Relaxed structures from a DFT study of the gas-phase oxidative addition Pt(acac)2 + HCl → PtH(acac)2Cl; acac: acetylacetonate

They can include metastable forms and fragments. Learned potentials proposed many of the starting structures.

A free molecule (10 C, 1 Cl, 15 H, 4 O and 1 Pt atoms, singlet), relaxed in ωB97X-D3(BJ):
31
pbc="F F F"
Pt 0.963 0.824 0.493
C 0.46 -1.871 -2.936
H -0.612 -1.703 -3.11
H 0.699 -2.937 -3.05
H 1.013 -1.298 -3.697
C 0.839 -1.33 -1.578
O 0.354 -0.204 -1.288
C 1.698 -2.105 -0.755
H 2.022 -3.063 -1.161
C 2.16 -1.797 0.523
C 3.037 -2.781 1.254
H 4.02 -2.316 1.426
H 2.597 -2.996 2.239
H 3.168 -3.717 0.695
O 1.938 -0.736 1.219
C -2.927 -0.145 1.987
H -2.976 -1.164 1.574
H -3.904 0.343 1.879
H -2.674 -0.234 3.054
C -1.829 0.612 1.285
O -0.68 0.069 1.394
C -2.129 1.798 0.599
H -3.17 2.119 0.604
C -1.22 2.62 -0.087
C -1.71 3.872 -0.767
H -1.488 3.798 -1.843
H -2.786 4.031 -0.622
H -1.15 4.734 -0.376
O 0.036 2.436 -0.214
Cl 2.879 1.548 -0.488
H 1.37 1.594 1.748

The reactants' complex (10 C, 1 Cl, 15 H, 4 O and 1 Pt atoms, singlet), relaxed in ωB97X-D3(BJ):
31
pbc="F F F"
Pt 0.215 0.18 -0.004
C -3.888 0.64 1.066
H -4.329 0.293 0.119
H -3.953 -0.198 1.776
H -4.464 1.492 1.449
C -2.44 0.989 0.841
O -1.732 0.023 0.385
C -1.974 2.277 1.129
H -2.707 2.987 1.512
C -0.655 2.752 0.975
C -0.336 4.182 1.331
H 0.486 4.195 2.063
H 0.021 4.702 0.429
H -1.203 4.715 1.74
O 0.342 2.088 0.55
C 0.669 -3.83 -1.334
H 1.542 -4.425 -1.63
H -0.059 -3.809 -2.159
H 0.167 -4.3 -0.475
C 1.037 -2.414 -0.974
O 0.055 -1.717 -0.551
C 2.359 -1.966 -1.124
H 3.083 -2.688 -1.498
C 2.838 -0.674 -0.841
C 4.295 -0.355 -1.065
H 4.738 -0.019 -0.115
H 4.858 -1.216 -1.447
H 4.373 0.481 -1.777
O 2.157 0.308 -0.397
Cl -3.129 -2.87 -0.023
H -2.369 -1.821 0.048

The reactants' complex (10 C, 1 Cl, 15 H, 4 O and 1 Pt atoms, singlet), relaxed in ωB97X-D3(BJ):
31
pbc="F F F"
Pt 0 -0.208 -0.188
C 2.494 -3.604 0.405
H 3.173 -3.894 1.216
H 1.721 -4.377 0.277
H 3.055 -3.543 -0.54
C 1.823 -2.278 0.662
O 1.025 -1.913 -0.258
C 2.116 -1.572 1.847
H 2.829 -2.035 2.528
C 1.586 -0.337 2.238
C 2.006 0.287 3.543
H 1.116 0.451 4.17
H 2.728 -0.335 4.086
H 2.447 1.277 3.347
O 0.738 0.357 1.574
C -2.459 3.219 -0.696
H -3.051 3.125 0.227
H -3.106 3.561 -1.514
H -1.677 3.967 -0.5
C -1.808 1.894 -0.996
O -1.005 1.496 -0.088
C -2.109 1.211 -2.185
H -2.818 1.688 -2.861
C -1.586 -0.031 -2.588
C -2.019 -0.63 -3.902
H -2.471 -1.617 -3.715
H -1.132 -0.791 -4.533
H -2.737 0.006 -4.435
O -0.749 -0.747 -1.946
Cl -0.167 3.237 2.737
H 0.035 2.134 2.086
